Relaxed point defects in SnPK (P63mc)

Each is one defect in a periodic cell, named by the atoms that it adds and removes. Nearby atoms may have rearranged, and its site needn't be the most stable one. Unless it was free, the lattice is the bulk crystal's, which may come from another functional.

One P vacancy (K18P17Sn18, charge -3), loosely relaxed in r2SCAN:
53
Lattice="12.0299 0 0 6.0149 10.4182 0 0 0 12.7523" pbc="T T T"
Sn 3.949 0.02 0.027
Sn 11.988 6.948 0.008
Sn 8.036 7.012 0.004
Sn 7.97 0.064 0.105
Sn 6.06 3.405 0.068
Sn 11.147 2.941 0.53
P 10.027 5.668 1.061
P 3.895 2.379 1.175
P 5.997 5.815 1.211
P 14.025 5.81 1.22
P 7.949 9.313 1.242
P 11.967 9.247 1.257
P 16.037 9.271 1.256
P 7.85 2.223 1.45
K 1.588 1.423 3.042
K 8.091 4.612 3.34
K 9.943 1.178 3.428
K 4.034 4.634 3.424
K 11.994 4.767 3.433
K 9.945 8.056 3.361
K 14.008 8.147 3.421
K 5.765 1.119 3.49
K 6.035 8.12 3.463
Sn 0.031 0.029 6.346
Sn 2.013 3.457 6.34
Sn 16.03 6.958 6.344
Sn 8.016 0.026 6.369
Sn 6.056 3.48 6.412
Sn 10.007 3.505 6.388
Sn 8.053 6.902 6.423
Sn 12.018 6.973 6.38
Sn 10.04 10.366 6.417
P 2.034 1.158 7.639
P 10.042 1.169 7.626
P 12.041 4.638 7.621
P 4.009 4.651 7.612
P 6.013 8.118 7.602
P 14.039 8.13 7.63
P 6.04 1.164 7.691
P 8.029 4.624 7.749
P 10.035 8.054 7.732
K 12.112 2.269 9.884
K 14.017 5.841 9.892
K 7.989 9.233 9.946
K 4.052 2.359 9.965
K 5.964 5.8 9.996
K 12.028 9.262 9.995
K 16.035 9.277 9.951
K 8.172 2.317 10.122
K 10.061 5.571 10.228
Sn 13.983 3.601 12.568
Sn 11.977 0.051 12.695
Sn 16.004 6.999 12.749

One P vacancy (K18P17Sn18, charge -1, atomic moments summing to 0.9 μB), relaxed in r2SCAN:
53
Lattice="12.0299 0 0 6.0149 10.4182 0 0 0 12.7523" pbc="T T T"
Sn 6.031 3.454 0.003
Sn 12.01 6.916 0.003
Sn 16.033 6.979 0.001
Sn 10.005 10.41 0.018
Sn 14.027 10.408 0.048
Sn 11.993 0.239 0.175
Sn 10.21 3.309 0.199
P 6.003 5.789 1.234
P 9.989 5.764 1.204
P 14.029 5.779 1.243
P 7.987 9.257 1.222
P 4.013 2.31 1.263
P 8.01 2.296 1.295
P 12.006 9.232 1.262
P 16.029 9.266 1.288
K 1.967 1.163 3.401
K 12.013 4.605 3.384
K 6.009 1.136 3.488
K 10.041 1.164 3.462
K 4.016 4.636 3.479
K 8.025 4.637 3.467
K 6.026 8.108 3.473
K 10.008 8.083 3.46
K 14.032 8.094 3.48
Sn 0.013 0.013 6.371
Sn 8.034 0.005 6.374
Sn 6.03 3.467 6.361
Sn 10.042 3.489 6.374
Sn 14.019 3.475 6.361
Sn 8.032 6.951 6.381
Sn 12.029 6.956 6.384
Sn 16.042 6.96 6.361
Sn 10.029 10.41 6.383
P 2.011 1.167 7.635
P 6.03 1.161 7.638
P 10.038 1.173 7.631
P 4.009 4.632 7.6
P 8.026 4.631 7.635
P 12.036 4.643 7.646
P 6.018 8.114 7.628
P 14.046 8.113 7.643
P 10.024 8.104 7.667
K 4.019 2.315 9.906
K 12.044 2.327 9.94
K 5.981 5.772 9.904
K 14.046 5.782 9.927
K 12.029 9.256 9.939
K 8.056 2.312 9.961
K 10.008 5.733 9.983
K 7.975 9.28 9.968
K 16.063 9.291 9.951
Sn 2.029 3.468 12.745
Sn 8.003 6.959 12.726

One P vacancy (K18P17Sn18, charge -2, atomic moments summing to 0.5 μB), relaxed in r2SCAN:
53
Lattice="12.0299 0 0 6.0149 10.4182 0 0 0 12.7523" pbc="T T T"
Sn 3.96 0.018 0.035
Sn 6.099 3.468 0.019
Sn 13.919 3.475 0.029
Sn 11.999 6.941 0.024
Sn 14.024 10.411 0.049
Sn 10.571 3.131 0.406
P 9.981 5.753 1.108
P 4.003 2.358 1.226
P 6.015 5.816 1.226
P 16.032 9.216 1.247
P 8.066 2.265 1.299
P 14.006 5.783 1.264
P 7.946 9.328 1.259
P 11.99 9.266 1.266
K 1.812 1.306 3.255
K 10.047 1.131 3.435
K 8.08 4.616 3.385
K 11.961 4.701 3.42
K 9.976 8.1 3.396
K 5.977 1.17 3.472
K 4.019 4.65 3.46
K 6.032 8.104 3.478
K 14.007 8.119 3.457
Sn 0.029 0.027 6.353
Sn 8.017 0.01 6.383
Sn 6.042 3.478 6.396
Sn 10.021 3.483 6.381
Sn 14.028 3.477 6.354
Sn 8.054 6.918 6.382
Sn 12.02 6.958 6.379
Sn 16.022 6.954 6.35
Sn 10.038 10.408 6.381
P 2.025 1.172 7.634
P 10.042 1.156 7.628
P 4.006 4.644 7.619
P 12.028 4.637 7.639
P 6.019 8.112 7.581
P 14.036 8.11 7.643
P 6.027 1.168 7.674
P 8.034 4.631 7.691
P 10.028 8.088 7.678
K 12.052 2.27 9.928
K 5.994 5.826 9.932
K 14.012 5.778 9.947
K 16.06 9.248 9.932
K 7.982 9.259 9.91
K 8.126 2.306 10.034
K 4.008 2.352 9.971
K 12.021 9.252 9.961
K 10.023 5.667 10.138
Sn 11.969 0.048 12.74
Sn 16.013 6.949 12.744
Sn 7.99 7.065 12.728

One Sn vacancy (K18P18Sn17, charge -2), relaxed in r2SCAN:
53
Lattice="12.0299 0 0 6.0149 10.4182 0 0 0 12.7523" pbc="T T T"
Sn 6.022 3.485 0.006
Sn 10.07 3.481 0.015
Sn 8.06 6.97 0
Sn 15.997 6.974 0.026
Sn 14.028 10.37 0.022
Sn 12.022 6.935 0.065
P 12.038 2.233 1.048
P 7.951 9.32 0.993
P 16.009 9.253 1.14
P 4.014 2.315 1.216
P 8.019 2.312 1.234
P 6.016 5.803 1.234
P 10.016 5.779 1.293
P 14.034 5.756 1.279
P 12.005 9.27 1.283
K 1.968 1.131 3.298
K 10.095 1.122 3.304
K 6.026 8.205 3.285
K 12.03 4.536 3.394
K 14.052 8.109 3.42
K 9.922 8.155 3.374
K 6.027 1.16 3.482
K 4.025 4.638 3.479
K 8.025 4.635 3.485
Sn 0.009 0.011 6.434
Sn 3.991 0.01 6.411
Sn 8.054 0.011 6.412
Sn 2.005 3.456 6.412
Sn 6.021 3.481 6.389
Sn 10.041 3.451 6.414
Sn 12.029 6.948 6.401
Sn 4.036 6.977 6.41
Sn 8.004 6.98 6.413
P 2.004 1.161 7.718
P 6.021 1.169 7.651
P 10.042 1.159 7.723
P 4.019 4.641 7.654
P 8.024 4.64 7.65
P 12.035 4.623 7.682
P 6.019 8.129 7.723
P 10.018 8.117 7.681
P 14.05 8.116 7.677
K 12.031 9.261 9.945
K 4.024 2.327 9.97
K 8.005 2.322 9.975
K 6.014 5.779 9.973
K 10.016 5.778 9.954
K 14.037 5.782 9.953
K 12.029 2.28 10.081
K 7.998 9.274 10.081
K 16.055 9.274 10.085
Sn 13.991 3.475 12.748
Sn 10.026 10.382 12.733

One interstitial P atom (K18P19Sn18, charge +1), relaxed in r2SCAN:
55
Lattice="12.0299 0 0 6.0149 10.4182 0 0 0 12.7523" pbc="T T T"
Sn 5.934 3.464 0.042
Sn 14.008 3.464 0.031
Sn 9.934 10.395 0.03
Sn 9.929 3.663 0.11
Sn 8.246 6.774 0.148
Sn 12.027 6.945 0.12
P 15.986 9.611 1.171
P 3.938 2.296 1.303
P 11.899 2.313 1.263
P 7.942 2.365 1.312
P 6.024 5.782 1.288
P 11.925 9.293 1.324
P 14.023 5.771 1.386
P 8.046 9.148 1.362
P 10.166 5.811 1.56
K 14.017 8.171 3.533
K 1.983 1.144 3.563
K 5.975 1.208 3.58
K 4.052 4.619 3.586
K 8.003 4.671 3.604
K 5.938 8.145 3.57
K 9.953 1.291 3.658
K 12.104 4.564 3.69
K 10.039 8.141 3.695
Sn 8.016 0.029 6.426
Sn 4.022 0.071 6.413
Sn 12.032 0.054 6.418
Sn 2.06 3.489 6.429
Sn 6.033 3.509 6.432
Sn 10.02 3.524 6.435
Sn 12.09 6.939 6.37
Sn 7.991 6.977 6.391
Sn 16.042 6.983 6.406
P 12.061 4.643 7.649
P 10.068 8.11 7.557
P 2.011 1.196 7.689
P 6.029 1.198 7.689
P 10.021 1.205 7.665
P 4.043 4.683 7.683
P 8.022 4.688 7.683
P 14.037 8.125 7.659
P 6.003 8.158 7.658
K 8.172 9.221 9.696
K 10.082 5.812 9.847
K 12.003 2.316 9.942
K 4.019 2.357 9.913
K 8.042 2.382 9.937
K 14.008 5.792 9.875
K 11.994 9.248 9.868
K 15.932 9.319 9.863
K 6.071 5.889 9.955
Sn 6.191 9.078 12.4
Sn 7.798 0.113 12.731
P 10.906 0.833 12.721
Sn 4 6.778 12.725

One interstitial P atom (K18P19Sn18, charge -1), loosely relaxed in r2SCAN:
55
Lattice="12.0299 0 0 6.0149 10.4182 0 0 0 12.7523" pbc="T T T"
Sn 8.037 0.037 0.03
Sn 4.034 6.967 0.002
Sn 12.064 6.977 0.054
P 4.109 2.357 1.118
P 12.067 2.377 1.198
P 6.069 5.821 1.239
P 8.055 9.301 1.189
P 16.085 9.299 1.233
P 8.108 2.369 1.273
P 14.079 5.822 1.305
P 10.051 5.852 1.32
P 12.073 9.282 1.324
K 2.184 1.376 3.218
K 6.116 8.179 3.437
K 6.097 1.243 3.478
K 10.164 1.213 3.514
K 4.1 4.623 3.484
K 8.035 4.695 3.624
K 12.062 4.666 3.568
K 9.956 8.275 3.647
K 14.189 8.19 3.688
P 7.396 10.347 5.711
Sn 2.066 3.457 6.337
Sn 12.001 6.936 6.343
Sn 17.085 9.765 6.257
Sn 4.28 0.099 6.391
Sn 10.003 3.449 6.391
Sn 7.903 7.165 6.37
Sn 7.946 0.105 6.454
Sn 6.01 3.452 6.52
Sn 3.976 6.701 6.465
P 2.126 1.096 7.389
P 12.041 4.609 7.58
P 8.033 4.691 7.62
P 14.003 8.087 7.575
P 10.039 8.166 7.577
P 9.971 1.17 7.723
P 3.945 4.479 7.802
P 5.842 7.86 7.84
P 6.101 1.211 7.881
K 12.123 2.296 9.764
K 10.056 5.831 9.79
K 7.971 9.225 9.769
K 14.006 5.823 9.858
K 12.047 9.214 9.873
K 15.95 9.254 9.929
K 3.984 2.2 9.973
K 8.114 2.419 9.957
K 6.011 5.629 9.964
Sn 0.03 0.05 12.697
Sn 6.136 3.512 12.724
Sn 10.076 3.572 12.741
Sn 14.07 3.554 12.719
Sn 8.081 6.966 12.723
Sn 10.102 10.387 12.72

One interstitial P atom (K18P19Sn18, charge -3), relaxed in r2SCAN:
55
Lattice="12.0299 0 0 6.0149 10.4182 0 0 0 12.7523" pbc="T T T"
Sn 16.035 6.986 0.011
Sn 14.07 10.389 0.018
Sn 17.999 10.388 0.025
P 3.997 2.305 1.082
P 8.026 2.324 1.225
P 11.999 2.326 1.223
P 6.031 5.785 1.215
P 14.011 5.792 1.212
P 8.014 9.228 1.227
P 12.028 9.231 1.222
P 10.021 5.782 1.257
P 16.03 9.25 1.369
K 1.849 1.07 3.369
K 6.152 1.075 3.37
K 4.01 4.792 3.356
K 8.019 4.628 3.597
K 12.042 4.628 3.595
K 10.028 8.106 3.599
K 10.019 1.235 3.66
K 6.079 8.056 3.655
K 13.963 8.057 3.661
P 3.997 2.31 4.881
Sn 4.051 0.056 6.251
Sn 5.951 3.44 6.262
Sn 2.086 3.469 6.256
Sn 0.059 0.03 6.398
Sn 7.991 0.025 6.391
Sn 4.02 6.893 6.394
Sn 10.026 3.597 6.564
Sn 8.127 6.879 6.558
Sn 11.934 6.88 6.551
P 10.04 1.151 7.612
P 6.019 8.114 7.613
P 14.037 8.101 7.609
P 2.013 1.149 7.65
P 6.054 1.157 7.662
P 4.029 4.652 7.673
P 12.004 4.64 7.867
P 8.067 4.658 7.883
P 10.026 8.065 7.858
K 4.014 2.299 9.799
K 16.031 9.249 9.792
K 8.065 2.291 9.862
K 12.003 2.278 9.855
K 6.014 5.826 9.866
K 14.039 5.81 9.857
K 7.985 9.237 9.856
K 12.059 9.237 9.851
K 10.031 5.799 10.022
Sn 6.035 3.477 12.658
Sn 10.017 3.471 12.717
Sn 13.992 3.481 12.657
Sn 8.023 6.936 12.721
Sn 12.019 6.937 12.714
Sn 10.02 10.372 12.666

One interstitial P atom (K18P19Sn18, charge -2, atomic moments summing to 0.5 μB), relaxed in r2SCAN:
55
Lattice="12.0299 0 0 6.0149 10.4182 0 0 0 12.7523" pbc="T T T"
Sn 18.01 10.393 0.036
P 4.012 2.315 1.079
P 8.037 2.314 1.22
P 6.03 5.796 1.206
P 13.983 5.798 1.168
P 12.019 9.207 1.184
P 12.021 2.315 1.253
P 9.987 5.762 1.289
P 8.019 9.25 1.255
P 16.024 9.244 1.344
K 6.155 1.014 3.303
K 3.958 4.854 3.285
K 2.009 1.158 3.408
K 10.042 1.206 3.604
K 7.911 4.565 3.64
K 12.04 4.631 3.574
K 6.071 8.087 3.601
K 10.029 8.095 3.578
K 13.966 8.061 3.615
P 4.21 2.461 4.933
Sn 4.073 0.06 6.288
Sn 2.105 3.492 6.3
Sn 0.055 0.025 6.367
Sn 7.982 0.019 6.412
Sn 4.017 6.887 6.415
Sn 5.925 3.419 6.521
Sn 10.057 3.54 6.478
Sn 8.096 6.931 6.475
Sn 11.939 6.879 6.512
P 10.046 1.147 7.603
P 2.029 1.16 7.612
P 6.023 8.121 7.606
P 14.023 8.089 7.615
P 6.048 1.086 7.773
P 11.98 4.623 7.813
P 3.977 4.691 7.792
P 8.075 4.656 7.753
P 10.005 8.059 7.797
K 12.022 2.27 9.846
K 16.026 9.24 9.794
K 7.992 9.259 9.846
K 3.99 2.291 9.87
K 8.084 2.293 9.87
K 6.039 5.84 9.879
K 13.961 5.819 9.914
K 12.033 9.171 9.904
K 9.994 5.778 9.981
Sn 6.055 3.484 12.666
Sn 10.036 3.465 12.737
Sn 13.991 3.465 12.663
Sn 11.958 6.906 12.71
Sn 8.028 6.956 12.737
Sn 16.032 6.985 12.739
Sn 10.006 10.378 12.671
Sn 14.067 10.385 12.748

One interstitial K atom (K19P18Sn18, charge +1), relaxed in r2SCAN:
55
Lattice="12.0299 0 0 6.0149 10.4182 0 0 0 12.7523" pbc="T T T"
Sn 6.021 3.471 0.053
Sn 9.981 3.477 0.058
Sn 14.005 3.689 0.141
Sn 8.004 6.9 0.063
Sn 12.05 6.952 0.109
Sn 16.011 6.953 0.107
Sn 10.192 10.277 0.138
Sn 17.876 10.316 0.143
Sn 14.031 10.389 0.106
P 3.986 2.296 1.232
P 8.001 2.304 1.326
P 12.011 2.316 1.26
P 5.994 5.772 1.324
P 10.024 5.783 1.321
P 8.012 9.238 1.264
P 15.973 9.222 1.441
P 14.034 5.861 1.46
P 12.094 9.221 1.452
K 2 1.151 3.499
K 8.024 4.633 3.544
K 5.99 1.199 3.59
K 10.043 1.196 3.589
K 4.034 4.582 3.59
K 12.018 4.606 3.597
K 6.054 8.095 3.589
K 10.001 8.101 3.596
K 14.045 8.112 3.695
Sn 8.031 0.005 6.364
Sn 6.05 3.497 6.414
Sn 10.003 3.504 6.417
Sn 8.033 6.912 6.418
Sn 4.017 6.955 6.363
Sn 12.05 6.96 6.36
Sn 0.054 0.032 6.46
Sn 3.964 0.033 6.462
Sn 2.011 3.418 6.462
P 6.048 1.152 7.625
P 10.01 1.159 7.63
P 4.019 4.67 7.627
P 12.031 4.68 7.631
P 6.004 8.092 7.631
P 10.063 8.083 7.632
P 14.048 8.115 7.62
P 8.024 4.636 7.73
P 2.01 1.164 7.86
K 4.362 2.519 9.783
K 11.681 2.529 9.798
K 8.029 8.851 9.801
K 8.014 2.27 9.949
K 14.033 5.819 9.875
K 12.056 9.238 9.875
K 16.025 9.248 9.879
K 5.975 5.8 9.953
K 10.056 5.802 9.96
K 2.02 1.169 11.121

One interstitial Sn atom (K18P18Sn19, charge +4), relaxed in r2SCAN:
55
Lattice="12.0299 0 0 6.0149 10.4182 0 0 0 12.7523" pbc="T T T"
Sn 3.997 0.04 0.028
Sn 8.016 0.052 0.027
Sn 2.035 3.428 0.041
Sn 9.978 3.463 0.049
Sn 4.034 6.9 0.039
Sn 8.004 6.885 0.048
P 12.022 2.159 1.218
P 4.055 2.328 1.236
P 6.014 5.689 1.205
P 14.03 5.775 1.242
P 7.873 9.318 1.165
P 12.026 9.263 1.215
P 16.15 9.307 1.171
P 7.973 2.342 1.258
P 10.028 5.782 1.307
Sn 5.998 10.367 2.729
K 6.019 1.127 3.506
K 3.987 4.638 3.499
K 8.042 4.636 3.523
K 10.021 8.132 3.498
K 14.05 8.124 3.493
K 12.049 4.645 3.551
K 2.512 1.479 3.841
K 6.033 7.426 3.843
K 9.521 1.497 3.872
Sn 6.006 3.492 6.409
Sn 10.028 3.635 6.435
Sn 14.037 3.611 6.428
Sn 8.164 6.903 6.399
Sn 15.929 6.912 6.402
Sn 12.043 6.994 6.371
Sn 10.126 10.338 6.396
Sn 13.938 10.344 6.404
Sn 6.035 10.41 6.451
P 10.021 1.184 7.433
P 2.032 1.179 7.479
P 6.034 8.077 7.475
P 6.015 1.173 7.673
P 8.002 4.648 7.703
P 4.019 4.652 7.705
P 12.04 4.714 7.663
P 10.08 8.092 7.699
P 14.004 8.096 7.698
K 3.964 2.283 9.846
K 8.07 2.282 9.837
K 12.021 2.371 9.755
K 8.05 9.23 9.773
K 16.021 9.243 9.759
K 6.013 5.831 9.89
K 10.027 5.791 9.939
K 14.016 5.796 9.958
K 12.028 9.258 9.953
Sn 12.01 0.012 12.41
Sn 6.022 3.422 12.661
Sn 12.012 6.927 12.74

One interstitial Sn atom (K18P18Sn19, charge +2), loosely relaxed in r2SCAN:
55
Lattice="12.0299 0 0 6.0149 10.4182 0 0 0 12.7523" pbc="T T T"
Sn 14.001 3.954 0.101
Sn 12.081 6.976 0.096
Sn 16.025 6.958 0.086
Sn 10.433 10.138 0.1
Sn 17.611 10.162 0.093
Sn 14.034 10.409 0.082
P 3.942 2.268 1.187
P 12.042 2.263 1.173
P 7.988 9.293 1.175
P 8.003 2.343 1.272
P 6.022 5.768 1.273
P 10.045 5.801 1.285
P 14.067 5.984 1.547
P 15.811 9.142 1.537
P 12.233 9.193 1.547
K 1.991 1.153 3.607
K 6.023 1.224 3.602
K 10.01 1.203 3.589
K 4.069 4.598 3.598
K 8.039 4.647 3.572
K 12.004 4.602 3.595
K 6.044 8.081 3.587
K 9.995 8.097 3.595
K 14.024 8.092 3.949
Sn 4.019 0.003 6.392
Sn 12.028 0 6.392
Sn 8.025 0.073 6.381
Sn 2.012 3.479 6.394
Sn 6.031 3.483 6.401
Sn 10.033 3.477 6.401
Sn 4.076 6.911 6.382
Sn 11.973 6.91 6.378
Sn 8.028 6.951 6.395
P 14.038 8.106 7.516
P 2.008 1.16 7.633
P 6.021 1.167 7.642
P 10.031 1.169 7.649
P 4.019 4.632 7.645
P 8.032 4.64 7.646
P 12.036 4.629 7.648
P 6.028 8.104 7.643
P 10.026 8.11 7.644
K 4.057 2.339 9.794
K 11.975 2.348 9.811
K 14.035 5.861 9.766
K 8.02 9.186 9.806
K 12.099 9.217 9.761
K 15.97 9.214 9.755
K 8.015 2.306 9.863
K 6.007 5.784 9.862
K 10.042 5.794 9.858
Sn 2.003 1.145 12.305
Sn 6.016 3.476 12.708
Sn 9.98 3.508 12.712
Sn 8.027 6.885 12.711

One interstitial Sn atom (K18P18Sn19, charge +3, atomic moments summing to 0.5 μB), relaxed in r2SCAN:
55
Lattice="12.0299 0 0 6.0149 10.4182 0 0 0 12.7523" pbc="T T T"
Sn 4.023 0.052 -0.001
Sn 2.054 3.439 0.023
Sn 9.969 3.463 0.039
Sn 7.995 6.872 0.02
P 7.904 9.31 1.116
P 16.116 9.293 1.108
P 12.027 2.173 1.186
P 6.009 5.721 1.247
P 14.03 5.776 1.247
P 12.025 9.261 1.232
P 4.048 2.323 1.262
P 7.979 2.326 1.267
P 10.026 5.784 1.296
Sn 5.99 10.347 2.655
K 6.018 1.124 3.526
K 3.981 4.638 3.513
K 8.045 4.636 3.523
K 12.046 4.633 3.537
K 10.007 8.133 3.5
K 14.068 8.129 3.491
K 2.463 1.452 3.853
K 9.56 1.478 3.872
K 6.031 7.469 3.882
Sn 0.02 0.011 6.432
Sn 6.014 3.49 6.412
Sn 10.034 3.607 6.431
Sn 14.031 3.592 6.429
Sn 8.142 6.909 6.426
Sn 15.945 6.92 6.424
Sn 12.043 6.978 6.367
Sn 10.107 10.357 6.418
Sn 13.967 10.36 6.415
P 2.038 1.187 7.54
P 10.018 1.187 7.514
P 6.029 8.088 7.522
P 6.022 1.171 7.673
P 4.017 4.645 7.698
P 8.013 4.641 7.703
P 12.036 4.708 7.674
P 10.083 8.09 7.695
P 13.999 8.095 7.694
K 12.027 2.376 9.762
K 8.056 9.232 9.771
K 16.007 9.237 9.764
K 3.991 2.297 9.851
K 8.049 2.293 9.85
K 6.012 5.82 9.868
K 10.025 5.787 9.934
K 14.025 5.79 9.94
K 12.027 9.259 9.936
Sn 12.013 0.012 12.379
Sn 7.984 0.055 12.742
Sn 6.016 3.449 12.704
Sn 4.036 6.874 12.749
Sn 12.017 6.931 12.739

One interstitial Sn atom (K18P18Sn19, charge +1, atomic moments summing to 0.5 μB), loosely relaxed in r2SCAN:
55
Lattice="12.0299 0 0 6.0149 10.4182 0 0 0 12.7523" pbc="T T T"
Sn 13.989 3.951 0.126
Sn 12.095 6.986 0.135
Sn 16.039 6.979 0.09
Sn 10.417 10.129 0.114
Sn 14.057 10.399 0.089
P 3.945 2.273 1.178
P 12.09 2.297 1.18
P 8.047 9.309 1.175
P 8.037 2.345 1.25
P 6.039 5.788 1.256
P 10.043 5.796 1.261
P 15.822 9.149 1.533
P 14.072 5.98 1.565
P 12.218 9.21 1.561
K 10.031 1.212 3.545
K 8.044 4.648 3.538
K 6.062 8.095 3.531
K 2.013 1.16 3.58
K 6.023 1.238 3.568
K 4.073 4.593 3.567
K 12.009 4.608 3.573
K 9.998 8.094 3.568
K 14.023 8.1 3.917
Sn 0.002 0.002 6.373
Sn 4.023 0.006 6.392
Sn 8.016 0.078 6.374
Sn 2.016 3.48 6.396
Sn 6.036 3.489 6.418
Sn 10.026 3.489 6.404
Sn 4.073 6.903 6.372
Sn 8.031 6.943 6.396
Sn 11.966 6.911 6.377
P 14.031 8.104 7.51
P 2.005 1.158 7.635
P 10.032 1.169 7.635
P 6.026 8.107 7.633
P 6.019 1.172 7.664
P 4.019 4.632 7.667
P 8.033 4.645 7.679
P 12.035 4.631 7.658
P 10.022 8.112 7.656
K 15.942 9.2 9.737
K 11.964 2.335 9.84
K 14.029 5.863 9.809
K 8.002 9.181 9.842
K 12.093 9.216 9.8
K 4.026 2.317 9.866
K 8.036 2.287 9.906
K 5.995 5.81 9.906
K 10.054 5.8 9.921
Sn 1.909 1.099 12.34
Sn 6.022 3.476 12.723
Sn 10.036 3.476 12.696
Sn 8.022 6.937 12.697
Sn 17.495 10.052 12.664

P in place of one K atom (K17P19Sn18, charge +2), loosely relaxed in r2SCAN:
54
Lattice="12.0299 0 0 6.0149 10.4182 0 0 0 12.7523" pbc="T T T"
Sn 5.997 3.42 0.015
Sn 12.021 6.929 0.048
Sn 8.036 6.974 0.01
Sn 15.999 6.975 0.014
Sn 12.032 0.037 0.056
Sn 10.074 3.445 0.066
Sn 13.991 3.438 0.063
Sn 10 10.411 0.051
Sn 14.051 10.408 0.052
P 6.001 5.777 1.172
P 3.997 2.303 1.295
P 8.018 2.313 1.27
P 10.01 5.787 1.281
P 14.028 5.78 1.281
P 8.012 9.256 1.309
P 12.024 9.257 1.26
P 16.046 9.261 1.304
P 12.031 2.305 1.373
K 4.079 4.665 3.428
K 7.953 4.67 3.421
K 6.022 8.019 3.435
K 2.058 1.126 3.539
K 9.969 1.138 3.527
K 6.024 1.157 3.455
K 12.018 4.701 3.512
K 10.046 8.114 3.467
K 14.04 8.106 3.454
Sn 2.133 3.594 6.278
Sn 9.865 3.572 6.319
Sn 5.994 10.219 6.292
Sn 6.023 3.443 6.443
Sn 8.09 6.963 6.436
Sn 16.002 6.957 6.435
Sn 12.068 7.337 6.419
Sn 10.36 10.277 6.441
Sn 13.743 10.254 6.43
P 1.791 1.282 7.517
P 10.221 1.259 7.57
P 12.028 4.39 7.606
P 4.011 4.632 7.687
P 8.002 4.652 7.718
P 6.028 8.066 7.679
P 10.034 8.113 7.841
P 6.041 1.205 7.854
P 14.078 8.105 7.852
P 12.038 2.301 8.304
K 3.835 2.282 9.986
K 8.186 2.3 10.021
K 10.096 5.682 10.015
K 13.942 5.663 10.01
K 5.987 5.774 10.018
K 7.95 9.397 9.979
K 16.114 9.394 9.997
K 12.038 9.27 10.095

P in place of one K atom (K17P19Sn18, charge -2), loosely relaxed in r2SCAN:
54
Lattice="12.0299 0 0 6.0149 10.4182 0 0 0 12.7523" pbc="T T T"
Sn 6.002 3.457 0.022
Sn 9.985 3.495 0.01
Sn 14.008 3.461 0.025
Sn 16.017 6.921 0.024
Sn 8.068 6.962 0.043
Sn 6.015 10.394 0.01
Sn 13.988 10.402 0.019
Sn 12.009 6.918 0.062
Sn 9.998 10.402 0.059
P 4.01 2.311 1.301
P 7.983 2.286 1.295
P 11.998 2.308 1.259
P 6.022 5.786 1.263
P 14.032 5.782 1.317
P 12.001 9.241 1.301
P 15.992 9.243 1.274
P 10.029 5.808 1.369
P 8.044 9.245 1.357
K 2.029 1.175 3.505
K 10.036 1.157 3.487
K 4.048 4.639 3.519
K 8.019 4.626 3.515
K 12.061 4.645 3.534
K 6.002 8.105 3.492
K 6.039 1.131 3.556
K 10.036 8.112 3.578
K 14.027 8.143 3.554
Sn 2.057 3.49 6.308
Sn 10.055 3.534 6.282
Sn 12.046 7.048 6.332
Sn 6.099 10.404 6.29
Sn 10.115 10.4 6.338
Sn 6.031 3.447 6.401
Sn 8.003 6.951 6.358
Sn 16.021 6.97 6.404
Sn 8.125 0.058 6.574
P 2.068 1.165 7.502
P 12.063 4.689 7.464
P 4.032 4.641 7.639
P 8.049 4.621 7.592
P 6.01 8.128 7.607
P 9.998 8.099 7.634
P 6.018 1.174 7.721
P 10.323 1.32 7.709
P 14.037 8.097 7.719
P 11.102 1.702 9.629
K 10.16 5.46 9.846
K 3.811 2.3 9.887
K 8.045 2.298 9.941
K 13.916 5.597 9.868
K 6.068 5.795 9.879
K 11.944 9.211 9.934
K 7.778 9.542 9.864
K 16.02 9.226 9.969

P in place of one K atom (K17P19Sn18, charge -4), relaxed in r2SCAN:
54
Lattice="12.0299 0 0 6.0149 10.4182 0 0 0 12.7523" pbc="T T T"
Sn 13.995 3.452 0.025
Sn 16.024 7.013 0.005
Sn 13.987 10.396 0.017
Sn 12.028 6.94 0.084
Sn 8.174 7.024 0.06
Sn 10.046 10.411 0.074
P 6.063 5.824 1.179
P 4.075 2.336 1.288
P 7.996 2.251 1.268
P 14.08 5.82 1.309
P 8.115 9.307 1.336
P 12.029 9.25 1.298
P 15.95 9.288 1.278
P 12.061 2.343 1.378
P 10.097 5.83 1.369
K 8.041 4.631 3.402
K 4.09 4.662 3.442
K 6.034 8.144 3.392
K 6.008 1.11 3.498
K 2.089 1.172 3.503
K 10.007 1.157 3.488
K 12.083 4.699 3.544
K 13.995 8.101 3.513
K 10.079 8.135 3.559
Sn 2.067 3.5 6.335
Sn 10.01 3.502 6.277
Sn 6.034 10.397 6.293
Sn 13.958 10.372 6.28
Sn 4.026 0.003 6.352
Sn 6.018 3.477 6.405
Sn 4.019 6.947 6.405
Sn 8.001 6.938 6.37
Sn 12.035 6.994 6.355
P 9.989 1.147 7.405
P 1.991 1.182 7.55
P 12.044 4.629 7.511
P 8.035 4.624 7.634
P 6.02 8.121 7.641
P 6.011 1.159 7.662
P 4.029 4.641 7.693
P 9.997 8.102 7.654
P 14.034 8.103 7.664
K 8.262 2.241 9.858
K 10.161 5.54 9.903
K 13.894 5.603 9.935
K 11.994 9.232 9.947
K 16.091 9.486 9.851
K 3.782 2.294 9.951
K 6.077 5.817 9.991
K 7.874 9.493 9.95
P 11.465 1.948 10.61
Sn 11.948 0.183 12.559
Sn 10.151 3.326 12.563
Sn 6.066 3.44 12.747
